Relaxed crystal structures

AlCrF5 (Immm), relaxed in r2SCAN+U+rVV10:
{"group": "Immm", "cell": {"a": 3.604, "b": 6.175, "c": 7.453}, "sites": [["Al", "2a", 0, 0, 0], ["Cr", "2c", 0.5, 0.5, 0], ["F", "2b", 0, 0.5, 0.5], ["F", "4g", 0, 0.292, 0], ["F", "4i", 0, 0, 0.2394]]}

Be2CrF6 (P21/c), relaxed in r2SCAN+U+rVV10:
{"group": "P2_1/c", "cell": {"a": 5.162, "b": 4.459, "c": 9.739, "beta": 104.95}, "sites": [["Cr", "2b", 0.5, 0, 0], ["Be", "4e", 0.1641, 0.0545, 0.2425], ["F", "4e", 0.3845, 0.1596, 0.3701], ["F", "4e", 0.2349, 0.1117, 0.1024], ["F", "4e", -0.1111, 0.2137, 0.2363]]}

CrF2 (P21/c), relaxed in PBE0:
{"group": "P2_1/n", "cell": {"a": 3.592, "b": 4.722, "c": 4.776, "beta": 98.42}, "sites": [["Cr", "2a", 0, 0, 0], ["F", "4e", 0.0565, 0.2969, 0.2962]]}
